Relaxed structures from a DFT study of an adatom of Ni on free-standing monolayer GaS

They can include metastable forms and reference structures, such as a clean host or a free molecule. Learned potentials proposed many of the starting structures, and made any amorphous part.

A slab (Ga72NiS72, charge -1, net moment 1 μB), relaxed in HSE06:
145
Lattice="21.5908 0 0 -10.7954 18.6982 0 0 0 21" pbc="T T F"
S 5.317 17.62 7.883
S 3.594 2.087 8.021
S 7.201 2.082 8
S 10.809 2.081 8.008
S 18.013 2.077 8.019
S 1.804 5.185 8.021
S 5.405 5.198 8.002
S 9.008 5.198 7.998
S 12.609 5.188 8.012
S -3.595 8.293 8.023
S -0.005 8.298 8.003
S 3.602 8.309 7.997
S 7.207 8.314 7.992
S 10.806 8.312 8.002
S 14.403 8.304 8.009
S -5.4 11.422 8.009
S -1.807 11.415 8.002
S 1.79 11.416 7.982
S 5.404 11.432 7.987
S 9.002 11.435 7.995
S 12.599 11.431 8.001
S -7.204 14.55 8.013
S -3.609 14.541 8.001
S -0.015 14.536 7.99
S 3.576 14.525 7.982
S 7.211 14.562 8.024
S -5.403 17.663 8.003
S -1.808 17.66 7.991
S 1.78 17.658 7.994
S 9.045 17.655 7.967
S -0.017 2.078 8.14
S 14.424 2.08 8.072
S -1.796 5.156 8.106
S 16.211 5.175 8.06
S 10.79 14.56 8.053
S -9.009 17.679 8.069
Ga 3.59 12.456 9.048
Ga 5.375 15.595 9.038
Ga 7.144 18.618 8.961
Ga 3.607 0.012 9.093
Ga 7.195 0.001 9.062
Ga 1.811 3.125 9.128
Ga 5.402 3.12 9.072
Ga 9.007 3.118 9.064
Ga 12.609 3.116 9.097
Ga 0.014 6.231 9.099
Ga 3.603 6.233 9.071
Ga 7.208 6.238 9.061
Ga 10.812 6.231 9.068
Ga 14.409 6.224 9.091
Ga 17.991 6.226 9.133
Ga -5.392 9.341 9.08
Ga -1.8 9.338 9.078
Ga 1.795 9.344 9.057
Ga 5.405 9.356 9.054
Ga 9.005 9.358 9.06
Ga 12.607 9.352 9.068
Ga -7.197 12.469 9.074
Ga -3.602 12.462 9.067
Ga -0.005 12.459 9.056
Ga 7.202 12.476 9.064
Ga 10.799 12.468 9.076
Ga -8.992 15.591 9.109
Ga -5.404 15.586 9.073
Ga -1.806 15.582 9.059
Ga 1.787 15.582 9.054
Ga 8.991 15.635 9.116
Ga -0.005 18.695 9.064
Ga 3.61 18.678 9.084
Ga 16.246 3.075 9.17
Ga 19.748 3.08 9.219
Ga 10.767 18.682 9.179
Ga 17.48 0.208 11.319
Ga 3.636 0.011 11.548
Ga 7.203 0.001 11.523
Ga 5.416 3.125 11.533
Ga 9.007 3.12 11.525
Ga 3.615 6.246 11.532
Ga 7.212 6.242 11.521
Ga 10.81 6.235 11.529
Ga 14.413 6.23 11.548
Ga -5.393 9.347 11.543
Ga -1.798 9.346 11.541
Ga 1.804 9.361 11.518
Ga 5.408 9.362 11.515
Ga 9.004 9.363 11.522
Ga 12.606 9.356 11.529
Ga -7.195 12.47 11.536
Ga -3.6 12.465 11.528
Ga -0.004 12.46 11.517
Ga 3.588 12.456 11.506
Ga 7.201 12.483 11.523
Ga 10.801 12.472 11.532
Ga -5.397 15.585 11.536
Ga -1.806 15.581 11.521
Ga 1.779 15.577 11.517
Ga 5.36 15.583 11.501
Ga -0.019 18.693 11.524
Ga 3.562 18.67 11.545
Ga 16.267 2.973 11.633
Ga 1.839 3.141 11.586
Ga 12.603 3.117 11.555
Ga 17.99 6.226 11.592
Ga 0.032 6.269 11.551
Ga -8.986 15.595 11.568
Ga 8.975 15.671 11.587
Ga 19.746 3.102 11.702
Ga 10.771 18.669 11.651
S 14.356 2.045 12.631
S 3.647 2.088 12.626
S 7.213 2.08 12.59
S 10.785 2.072 12.597
S 1.835 5.231 12.628
S 5.42 5.208 12.592
S 9.004 5.2 12.589
S 12.594 5.202 12.609
S 16.172 5.205 12.616
S -1.738 5.277 12.63
S -3.595 8.332 12.622
S 0.022 8.348 12.609
S 3.612 8.33 12.583
S 7.205 8.32 12.583
S 10.799 8.318 12.587
S 14.392 8.322 12.604
S -5.395 11.431 12.598
S -1.8 11.431 12.591
S 1.797 11.428 12.585
S 5.397 11.434 12.578
S 8.995 11.434 12.592
S 12.599 11.428 12.599
S -7.181 14.537 12.612
S -3.597 14.54 12.592
S -0.016 14.531 12.583
S 3.567 14.513 12.569
S 10.796 14.532 12.588
S 7.168 14.554 12.577
S 1.732 17.633 12.603
S 5.271 17.572 12.641
S -8.911 17.668 12.624
S -5.366 17.659 12.606
S -1.812 17.654 12.593
S 0.066 2.101 12.661
Ni 18.996 0.663 12.904
S 9.248 17.525 12.93
S 18.014 2.505 13.117

A slab (Ga72NiS72, charge -2), relaxed in HSE06:
145
Lattice="21.5908 0 0 -10.7954 18.6982 0 0 0 21" pbc="T T F"
S 5.316 17.617 7.849
S 3.601 8.306 7.945
S 7.21 8.31 7.945
S 1.783 11.412 7.927
S 5.403 11.427 7.932
S 9.005 11.43 7.943
S -0.018 14.54 7.944
S 3.568 14.519 7.932
S 9.071 17.636 7.874
S 3.593 2.09 7.976
S 7.205 2.084 7.961
S 10.816 2.082 7.983
S 14.427 2.075 8.033
S 18.008 2.056 8.014
S 1.798 5.186 7.974
S 5.408 5.197 7.958
S 9.017 5.196 7.962
S 12.628 5.191 8
S 16.212 5.225 7.983
S -3.597 8.302 7.993
S -0.011 8.298 7.951
S 10.812 8.308 7.962
S 14.403 8.311 7.984
S -5.402 11.429 7.967
S -1.811 11.423 7.951
S 12.6 11.435 7.953
S -3.611 14.549 7.957
S -7.203 14.556 7.966
S 7.21 14.56 7.976
S 10.794 14.556 8.001
S -9.007 17.685 8.029
S -5.402 17.669 7.96
S -1.805 17.665 7.955
S 1.786 17.66 7.965
S -0.027 2.083 8.108
S -1.813 5.157 8.087
Ga 7.197 0.004 9.023
Ga 5.401 3.119 9.028
Ga 9.015 3.116 9.031
Ga 3.597 6.229 9.022
Ga 7.215 6.233 9.017
Ga 10.827 6.228 9.039
Ga -1.803 9.344 9.034
Ga 1.787 9.34 9.004
Ga 5.404 9.352 9.001
Ga 9.011 9.355 9.013
Ga 12.61 9.358 9.032
Ga -7.198 12.475 9.03
Ga -3.604 12.467 9.023
Ga -0.008 12.461 9.004
Ga 3.586 12.453 8.993
Ga 7.203 12.475 9.01
Ga 10.801 12.469 9.027
Ga -5.406 15.592 9.029
Ga -1.806 15.587 9.017
Ga 1.787 15.586 9.013
Ga 5.367 15.599 8.991
Ga 7.188 18.568 8.961
Ga 0.007 18.694 9.036
Ga 3.605 0.017 9.051
Ga 1.801 3.123 9.086
Ga 12.635 3.108 9.075
Ga 0 6.228 9.058
Ga 14.434 6.23 9.097
Ga 17.974 6.232 9.134
Ga -5.392 9.347 9.054
Ga -8.995 15.596 9.062
Ga 8.995 15.646 9.059
Ga 3.631 18.689 9.075
Ga 10.747 18.68 9.132
Ga 19.722 3.07 9.208
Ga 16.238 3.154 9.157
Ga 17.416 0.19 11.285
Ga 3.624 0.017 11.506
Ga 7.198 0.004 11.483
Ga 16.35 2.425 11.491
Ga 1.834 3.144 11.542
Ga 5.416 3.125 11.489
Ga 9.015 3.117 11.49
Ga 12.638 3.111 11.535
Ga 3.61 6.244 11.483
Ga 7.22 6.239 11.477
Ga 10.834 6.23 11.498
Ga 0.017 6.275 11.508
Ga -5.394 9.355 11.518
Ga -1.804 9.356 11.495
Ga 1.797 9.356 11.464
Ga 5.409 9.358 11.461
Ga 9.011 9.359 11.474
Ga 12.61 9.368 11.49
Ga 3.579 12.443 11.45
Ga -7.2 12.481 11.493
Ga -3.604 12.472 11.484
Ga -0.011 12.46 11.465
Ga 7.203 12.478 11.467
Ga 10.798 12.482 11.481
Ga -8.998 15.608 11.52
Ga -5.405 15.593 11.492
Ga -1.811 15.584 11.479
Ga 1.769 15.567 11.477
Ga 5.345 15.558 11.453
Ga 8.963 15.695 11.535
Ga 3.562 18.648 11.544
Ga -0.015 18.688 11.496
Ga 14.491 6.216 11.564
Ga 17.925 6.212 11.603
Ga 10.724 18.686 11.611
Ga 19.721 3.109 11.694
S 5.421 5.211 12.544
S 9.009 5.202 12.549
S 3.612 8.331 12.529
S 7.206 8.32 12.533
S 10.8 8.323 12.545
S -1.801 11.444 12.545
S 1.79 11.421 12.531
S 5.396 11.428 12.521
S 8.995 11.432 12.54
S -3.605 14.549 12.548
S -0.029 14.521 12.538
S 3.551 14.483 12.523
S 7.17 14.541 12.517
S 10.787 14.54 12.534
S 14.331 2.007 12.638
S 0.076 2.11 12.621
S 3.648 2.094 12.583
S 7.21 2.083 12.55
S 10.785 2.071 12.56
S 1.834 5.238 12.58
S 12.608 5.205 12.575
S -1.737 5.301 12.591
S -3.584 8.368 12.584
S 0.022 8.359 12.562
S 14.379 8.358 12.57
S 12.59 11.447 12.555
S -5.4 11.454 12.558
S -7.19 14.55 12.566
S 5.254 17.502 12.626
S 1.703 17.598 12.585
S -8.929 17.679 12.569
S -5.375 17.665 12.564
S -1.823 17.654 12.553
S 16.183 5.272 12.68
Ni 18.995 0.66 12.875
S 9.238 17.519 12.91
S 18.055 2.542 13.151

A slab (Ga72NiS72, charge +2, net moment 2 μB), relaxed in rev-vdW-DF2:
145
Lattice="21.6599 0 0 -10.83 18.7581 0 0 0 21" pbc="T T F"
S 0.022 2.096 7.617
S 18.028 2.096 7.617
S -1.805 5.265 7.635
S -8.977 17.687 7.631
S 5.367 17.688 7.632
S 9.024 17.689 7.614
S 7.225 2.087 7.732
S 10.825 2.086 7.731
S 5.424 5.215 7.742
S 9.025 5.211 7.74
S 12.626 5.215 7.741
S 3.615 8.338 7.732
S 7.222 8.334 7.74
S 10.828 8.334 7.739
S 14.435 8.338 7.731
S -3.616 8.351 7.714
S 0.006 8.352 7.714
S -5.417 11.46 7.726
S -1.805 11.466 7.718
S 1.806 11.461 7.727
S 5.415 11.456 7.731
S 9.025 11.451 7.741
S 12.635 11.455 7.731
S -7.209 14.575 7.712
S -3.606 14.586 7.718
S -0.004 14.586 7.717
S 3.598 14.575 7.711
S -5.398 17.712 7.712
S -1.805 17.717 7.726
S 1.789 17.712 7.712
S 3.622 2.089 7.754
S 14.428 2.089 7.754
S 1.816 5.217 7.756
S 16.234 5.217 7.755
S 7.218 14.575 7.752
S 10.831 14.574 7.75
Ga -1.805 3.162 8.62
Ga -10.798 18.737 8.616
Ga 7.188 18.738 8.618
Ga 7.229 0 8.821
Ga 10.821 0 8.821
Ga 1.795 3.119 8.768
Ga 5.446 3.139 8.832
Ga 9.025 3.131 8.832
Ga 12.603 3.139 8.831
Ga 16.255 3.12 8.765
Ga -3.601 6.28 8.791
Ga -0.01 6.28 8.79
Ga 3.638 6.271 8.832
Ga 7.231 6.258 8.838
Ga 10.819 6.258 8.837
Ga 14.412 6.272 8.832
Ga -1.805 9.392 8.81
Ga 1.81 9.385 8.822
Ga 5.42 9.375 8.832
Ga 9.025 9.365 8.837
Ga 12.63 9.374 8.831
Ga 16.239 9.384 8.822
Ga -7.216 12.496 8.82
Ga -3.608 12.505 8.815
Ga -0.002 12.505 8.816
Ga 3.606 12.496 8.821
Ga 7.216 12.471 8.83
Ga 10.834 12.47 8.829
Ga -8.996 15.624 8.786
Ga -5.403 15.624 8.808
Ga -1.805 15.629 8.815
Ga 1.793 15.623 8.808
Ga 5.384 15.625 8.787
Ga 9.025 15.641 8.761
Ga -7.2 18.734 8.787
Ga 3.591 18.734 8.788
Ga -1.808 3.224 11.061
Ga -10.747 18.705 11.057
Ga 7.134 18.707 11.06
Ga -9.002 15.62 11.248
Ga 5.391 15.62 11.248
Ga -7.2 18.742 11.249
Ga 3.59 18.742 11.25
Ga 7.227 -0.001 11.282
Ga 10.824 -0.001 11.282
Ga 5.456 3.141 11.293
Ga 9.025 3.13 11.296
Ga 12.594 3.141 11.293
Ga 1.899 3.18 11.263
Ga 16.152 3.179 11.261
Ga -3.608 6.276 11.253
Ga -0.003 6.277 11.252
Ga 3.644 6.28 11.294
Ga 7.232 6.258 11.3
Ga 10.818 6.259 11.3
Ga 14.405 6.279 11.293
Ga -5.419 9.383 11.283
Ga -1.805 9.388 11.272
Ga 1.809 9.384 11.284
Ga 5.419 9.376 11.296
Ga 9.025 9.364 11.299
Ga 12.63 9.375 11.295
Ga -7.217 12.498 11.282
Ga -3.608 12.505 11.277
Ga -0.002 12.506 11.277
Ga 3.607 12.499 11.282
Ga 7.213 12.461 11.291
Ga 10.837 12.461 11.291
Ga 9.026 15.52 11.257
Ga -5.406 15.626 11.27
Ga -1.805 15.629 11.277
Ga 1.796 15.625 11.27
S -0.104 2.022 12.22
S 18.151 2.024 12.224
S 9.024 17.83 12.22
S -1.805 5.178 12.324
S -9.053 17.731 12.319
S 5.442 17.73 12.322
S 3.614 2.072 12.355
S 7.225 2.077 12.393
S 10.826 2.077 12.393
S 14.437 2.073 12.354
S 1.798 5.218 12.355
S 5.42 5.212 12.393
S 9.025 5.208 12.397
S 12.63 5.212 12.392
S 16.251 5.217 12.355
S -3.606 8.33 12.368
S -0.004 8.33 12.368
S 3.608 8.343 12.394
S 7.219 8.337 12.397
S 10.831 8.337 12.397
S 14.442 8.343 12.393
S -5.413 11.463 12.376
S -1.805 11.461 12.372
S 1.803 11.464 12.376
S 5.408 11.462 12.392
S 9.025 11.457 12.39
S 12.642 11.461 12.392
S -7.223 14.595 12.365
S -3.611 14.589 12.371
S 0.001 14.59 12.372
S 3.613 14.595 12.366
S 7.21 14.591 12.351
S 10.84 14.59 12.353
S -5.423 17.714 12.365
S -1.804 17.712 12.376
S 1.813 17.714 12.366
Ni 19.855 1.039 13.386

A slab (Ga72NiS72, charge +1, net moment 1 μB), relaxed in rev-vdW-DF2:
145
Lattice="21.6599 0 0 -10.83 18.7581 0 0 0 21" pbc="T T F"
S 0.006 2.152 7.69
S -8.975 17.686 7.705
S 8.968 17.676 7.686
S 3.625 2.092 7.772
S 7.229 2.086 7.791
S 10.834 2.083 7.796
S 14.44 2.084 7.795
S 18.047 2.086 7.791
S -1.808 5.222 7.794
S 1.812 5.228 7.782
S 5.422 5.216 7.785
S 9.031 5.21 7.79
S 12.639 5.208 7.795
S 16.246 5.211 7.795
S -3.611 8.339 7.798
S -0.002 8.343 7.793
S 3.61 8.342 7.787
S 7.221 8.336 7.786
S 10.834 8.332 7.789
S 14.443 8.334 7.796
S -5.416 11.463 7.798
S -1.809 11.466 7.798
S 1.8 11.465 7.793
S 5.41 11.46 7.785
S 9.023 11.454 7.783
S 12.639 11.455 7.789
S -7.218 14.583 7.798
S -3.613 14.592 7.798
S -0.005 14.592 7.798
S 3.602 14.588 7.79
S 7.207 14.575 7.778
S 10.83 14.572 7.769
S -5.409 17.719 7.799
S -1.805 17.717 7.799
S 1.802 17.716 7.797
S 5.402 17.712 7.792
Ga 21.649 0.003 8.54
Ga 1.825 3.144 8.842
Ga 9.018 15.605 8.839
Ga 7.21 18.752 8.848
Ga 3.619 0.012 8.855
Ga 7.231 0.008 8.89
Ga 10.83 0.002 8.892
Ga 14.428 0.003 8.889
Ga -1.804 3.137 8.85
Ga 5.436 3.139 8.876
Ga 9.034 3.131 8.886
Ga 12.634 3.129 8.889
Ga 16.232 3.134 8.886
Ga 0.004 6.266 8.881
Ga 3.624 6.265 8.879
Ga 7.23 6.256 8.88
Ga 10.834 6.251 8.885
Ga 14.437 6.253 8.889
Ga 18.041 6.262 8.89
Ga -5.417 9.379 8.891
Ga -1.807 9.384 8.89
Ga 1.806 9.383 8.885
Ga 5.418 9.378 8.88
Ga 9.027 9.369 8.879
Ga 12.636 9.369 8.885
Ga -3.612 12.506 8.892
Ga -0.003 12.507 8.889
Ga 3.606 12.502 8.883
Ga 7.215 12.487 8.876
Ga 10.829 12.48 8.873
Ga 14.439 12.492 8.889
Ga -5.411 15.63 8.888
Ga -1.807 15.633 8.892
Ga 1.799 15.631 8.889
Ga 5.404 15.621 8.877
Ga 12.628 15.617 8.852
Ga 21.621 0.026 10.96
Ga 14.43 0.002 11.349
Ga 18.019 0.019 11.319
Ga 3.639 0.058 11.325
Ga 9.037 3.132 11.347
Ga 16.224 3.138 11.347
Ga 19.822 3.144 11.321
Ga 1.87 3.171 11.309
Ga 5.45 3.15 11.338
Ga 0.005 6.264 11.339
Ga 3.627 6.271 11.339
Ga 7.233 6.258 11.341
Ga 10.834 6.251 11.346
Ga 1.806 9.383 11.345
Ga 5.418 9.377 11.341
Ga 9.027 9.366 11.34
Ga 12.636 9.367 11.346
Ga -0.004 12.508 11.35
Ga 3.607 12.503 11.344
Ga 7.213 12.482 11.336
Ga 10.828 12.464 11.335
Ga 14.435 12.494 11.35
Ga -5.422 15.636 11.346
Ga 1.8 15.631 11.349
Ga 5.409 15.622 11.336
Ga 9.02 15.557 11.306
Ga 12.6 15.578 11.322
Ga 7.227 0.009 11.351
Ga 10.829 0.002 11.353
Ga 12.633 3.129 11.351
Ga 14.437 6.253 11.35
Ga 18.043 6.26 11.351
Ga -1.807 9.384 11.35
Ga 16.242 9.379 11.352
Ga -3.614 12.509 11.352
Ga -1.81 15.634 11.353
S 0.042 2.062 12.353
S 3.626 2.111 12.434
S 7.227 2.091 12.442
S 10.833 2.085 12.446
S 14.442 2.082 12.446
S 18.056 2.08 12.428
S -1.797 5.201 12.431
S 1.816 5.221 12.429
S 5.423 5.221 12.436
S 9.029 5.213 12.44
S 12.637 5.209 12.444
S 16.247 5.209 12.446
S -3.609 8.337 12.445
S 0 8.336 12.439
S 3.612 8.343 12.439
S 7.221 8.337 12.436
S 10.831 8.333 12.439
S 14.441 8.334 12.444
S -5.421 11.466 12.446
S -1.809 11.467 12.444
S 1.804 11.465 12.439
S 5.413 11.459 12.437
S 9.021 11.452 12.434
S 12.632 11.454 12.441
S -7.244 14.601 12.431
S -3.625 14.598 12.444
S -0.005 14.592 12.443
S 3.612 14.59 12.437
S 7.219 14.576 12.425
S 10.816 14.564 12.432
S -5.437 17.73 12.432
S -1.81 17.718 12.447
S 1.806 17.715 12.445
S 5.428 17.714 12.429
S 9.069 17.693 12.353
S -9.084 17.75 12.35
Ni 21.648 0.01 13.314

A slab (Ga72NiS72), relaxed in rev-vdW-DF2:
145
Lattice="21.6599 0 0 -10.83 18.7581 0 0 0 21" pbc="T T F"
S -0.014 2.076 8.15
S 3.61 2.078 8.112
S 7.22 2.082 8.098
S 10.83 2.082 8.097
S 14.44 2.078 8.11
S 18.064 2.076 8.147
S -1.805 5.22 8.1
S 1.799 5.214 8.112
S 5.413 5.209 8.095
S 9.025 5.209 8.093
S 12.637 5.21 8.095
S 16.251 5.213 8.111
S -3.609 8.335 8.113
S 0 8.335 8.114
S 3.608 8.338 8.098
S 7.219 8.338 8.093
S 10.831 8.337 8.093
S 14.442 8.338 8.098
S -5.414 11.464 8.104
S -1.805 11.463 8.106
S 1.804 11.464 8.104
S 5.413 11.464 8.097
S 9.025 11.465 8.095
S 12.637 11.465 8.098
S -7.221 14.591 8.113
S -3.61 14.59 8.106
S 0 14.59 8.105
S 3.611 14.591 8.112
S 7.215 14.593 8.11
S 10.835 14.593 8.111
S -9.016 17.711 8.1
S -5.416 17.717 8.114
S -1.805 17.715 8.104
S 1.807 17.716 8.112
S 5.407 17.711 8.1
S 9.025 17.732 8.147
Ga 7.222 0.001 9.197
Ga 10.828 0.001 9.196
Ga 1.807 3.127 9.19
Ga 5.42 3.128 9.193
Ga 9.025 3.126 9.187
Ga 12.631 3.128 9.193
Ga 16.244 3.127 9.189
Ga -1.806 3.157 9.229
Ga -3.604 6.254 9.21
Ga -0.006 6.254 9.211
Ga 3.614 6.256 9.193
Ga 7.22 6.253 9.184
Ga 10.83 6.253 9.184
Ga 14.437 6.256 9.193
Ga -5.417 9.38 9.196
Ga -1.805 9.381 9.202
Ga 1.807 9.38 9.197
Ga 5.415 9.379 9.187
Ga 9.025 9.379 9.184
Ga 12.635 9.379 9.187
Ga -7.22 12.503 9.197
Ga -3.61 12.505 9.197
Ga 0 12.506 9.197
Ga 3.61 12.503 9.196
Ga 7.219 12.501 9.192
Ga 10.831 12.501 9.193
Ga -9.021 15.636 9.21
Ga -5.413 15.631 9.202
Ga -1.805 15.632 9.197
Ga 1.803 15.631 9.201
Ga 5.411 15.636 9.209
Ga 9.025 15.631 9.189
Ga -10.803 18.742 9.228
Ga 7.195 18.743 9.227
Ga -7.222 18.753 9.211
Ga 3.612 18.753 9.209
Ga 1.821 3.136 11.641
Ga 9.025 3.128 11.647
Ga 16.231 3.135 11.641
Ga 7.222 6.254 11.644
Ga 10.828 6.254 11.644
Ga 5.416 9.379 11.647
Ga 9.025 9.377 11.644
Ga 12.634 9.379 11.648
Ga 9.026 15.614 11.641
Ga 3.613 0.001 11.675
Ga 7.224 0.002 11.656
Ga 10.826 0.002 11.655
Ga 14.436 0 11.673
Ga 5.426 3.129 11.652
Ga 12.625 3.129 11.652
Ga -1.804 3.197 11.687
Ga -3.611 6.256 11.674
Ga 0.002 6.255 11.675
Ga 3.618 6.261 11.652
Ga 14.433 6.26 11.652
Ga -5.418 9.382 11.656
Ga -1.805 9.382 11.661
Ga 1.809 9.381 11.656
Ga -7.219 12.501 11.656
Ga -3.61 12.506 11.657
Ga 0 12.505 11.657
Ga 3.61 12.501 11.655
Ga 7.217 12.494 11.651
Ga 10.833 12.495 11.652
Ga -9.023 15.629 11.674
Ga -5.412 15.63 11.661
Ga -1.805 15.631 11.657
Ga 1.802 15.63 11.66
Ga 5.413 15.628 11.673
Ga -10.767 18.722 11.687
Ga 7.16 18.723 11.685
Ni 19.867 1.047 12.706
S 3.627 2.094 12.746
S 7.227 2.087 12.746
S 10.824 2.086 12.745
S 14.425 2.093 12.745
S 1.822 5.22 12.745
S 5.422 5.215 12.741
S 9.025 5.213 12.736
S 12.629 5.214 12.74
S 16.23 5.22 12.745
S 3.616 8.342 12.746
S 7.222 8.336 12.736
S 10.829 8.336 12.737
S 14.435 8.341 12.745
S -5.414 11.463 12.749
S 1.805 11.463 12.748
S 5.414 11.457 12.745
S 9.025 11.455 12.741
S 12.636 11.457 12.745
S 7.22 14.571 12.744
S 10.83 14.572 12.745
S -1.805 17.715 12.749
S -1.806 5.243 12.801
S -3.614 8.346 12.752
S 0.004 8.346 12.752
S -1.805 11.466 12.751
S -7.214 14.582 12.752
S -3.608 14.588 12.751
S -0.002 14.588 12.75
S 3.604 14.581 12.751
S -8.997 17.699 12.801
S -5.405 17.715 12.752
S 1.795 17.715 12.751
S 5.386 17.699 12.797
S 17.941 2.137 12.9
S 0.113 2.15 12.907
S 9.015 17.594 12.901

A slab (Ga72NiS72, charge -1, net moment 1 μB), relaxed in r2SCAN+rVV10:
145
Lattice="21.4627 0 0 -10.7314 18.5873 0 0 0 21" pbc="T T F"
S 5.291 17.522 7.915
S 3.57 2.07 8.032
S 7.153 2.065 8.013
S 10.738 2.063 8.021
S 17.902 2.066 8.019
S 1.791 5.152 8.03
S 5.369 5.164 8.012
S 8.948 5.162 8.009
S 12.527 5.154 8.018
S 16.107 5.151 8.049
S -3.578 8.246 8.028
S -0.006 8.252 8.012
S 3.576 8.259 8.009
S 7.157 8.262 8.004
S 10.735 8.26 8.011
S 14.311 8.253 8.016
S -1.798 11.348 8.015
S -5.372 11.352 8.019
S 1.778 11.351 8
S 5.366 11.363 8.001
S 8.942 11.364 8.004
S 12.519 11.36 8.011
S -0.016 14.449 8.008
S 3.556 14.443 8.007
S -7.164 14.459 8.024
S -3.589 14.453 8.016
S 7.158 14.472 8.034
S -5.374 17.554 8.016
S -1.799 17.551 8.01
S 1.768 17.551 8.015
S 8.985 17.55 7.977
S -0.014 2.061 8.121
S 14.328 2.059 8.078
S -1.788 5.138 8.084
S 10.723 14.468 8.056
S -8.953 17.567 8.066
Ga 7.111 18.52 8.996
Ga 3.58 0.006 9.111
Ga 1.791 3.099 9.138
Ga 5.366 3.099 9.091
Ga 8.948 3.096 9.085
Ga 12.527 3.095 9.113
Ga 0.007 6.194 9.109
Ga 3.579 6.194 9.089
Ga 7.16 6.197 9.08
Ga 10.742 6.191 9.085
Ga 14.317 6.184 9.103
Ga 17.88 6.186 9.136
Ga -1.794 9.282 9.095
Ga 1.781 9.289 9.08
Ga 5.367 9.298 9.076
Ga 8.946 9.3 9.079
Ga 12.527 9.293 9.085
Ga 16.097 9.283 9.096
Ga -3.584 12.385 9.089
Ga -0.008 12.384 9.081
Ga 3.568 12.384 9.076
Ga 7.155 12.399 9.085
Ga 10.73 12.389 9.093
Ga 14.303 12.392 9.093
Ga -8.944 15.495 9.124
Ga -5.375 15.49 9.094
Ga -1.799 15.486 9.085
Ga 1.773 15.489 9.083
Ga 5.344 15.507 9.071
Ga 8.933 15.536 9.123
Ga -3.584 18.585 9.086
Ga -0.008 18.581 9.091
Ga 3.585 18.566 9.115
Ga 16.139 3.068 9.166
Ga 19.639 3.074 9.197
Ga 10.706 18.57 9.179
Ga 17.365 0.249 11.333
Ga 3.599 0.004 11.543
Ga 5.379 3.103 11.528
Ga 8.946 3.097 11.521
Ga 12.519 3.095 11.547
Ga 0.021 6.222 11.539
Ga 3.589 6.205 11.526
Ga 7.163 6.201 11.517
Ga 10.74 6.194 11.522
Ga 14.323 6.182 11.537
Ga -1.794 9.284 11.533
Ga 1.788 9.302 11.516
Ga 5.37 9.303 11.512
Ga 8.945 9.303 11.516
Ga 12.527 9.294 11.522
Ga 16.097 9.283 11.534
Ga -3.584 12.385 11.525
Ga -0.009 12.383 11.518
Ga 3.567 12.386 11.511
Ga 7.153 12.404 11.519
Ga 10.732 12.391 11.525
Ga 14.304 12.391 11.531
Ga -5.372 15.488 11.533
Ga -1.799 15.484 11.523
Ga 1.766 15.482 11.522
Ga 5.341 15.501 11.511
Ga -3.579 18.584 11.522
Ga -0.021 18.579 11.527
Ga 16.164 2.927 11.601
Ga 1.821 3.115 11.573
Ga 19.645 3.076 11.649
Ga 17.874 6.171 11.573
Ga -8.945 15.501 11.559
Ga 8.921 15.573 11.566
Ga 3.539 18.56 11.555
Ga 10.685 18.564 11.624
Ni 19.119 0.786 12.646
S 14.261 2.037 12.635
S 3.617 2.072 12.625
S 7.163 2.064 12.597
S 10.714 2.059 12.603
S -1.738 5.221 12.619
S 1.816 5.194 12.623
S 5.381 5.173 12.596
S 8.945 5.166 12.592
S 12.513 5.168 12.609
S 16.071 5.153 12.604
S -3.58 8.266 12.616
S 0.014 8.289 12.609
S 3.585 8.276 12.589
S 7.157 8.267 12.587
S 10.73 8.264 12.589
S 14.302 8.262 12.602
S -5.369 11.356 12.6
S -1.795 11.356 12.597
S 1.784 11.359 12.593
S 5.362 11.362 12.587
S 8.937 11.36 12.596
S 12.519 11.354 12.601
S -7.149 14.448 12.613
S -3.583 14.449 12.599
S -0.02 14.441 12.594
S 3.553 14.436 12.58
S 10.723 14.439 12.587
S 7.131 14.462 12.581
S -5.346 17.55 12.61
S -1.806 17.546 12.601
S 1.721 17.526 12.618
S -8.884 17.563 12.621
S 0.068 2.088 12.687
S 5.267 17.49 12.66
S 9.152 17.414 12.914
S 17.902 2.449 13.085
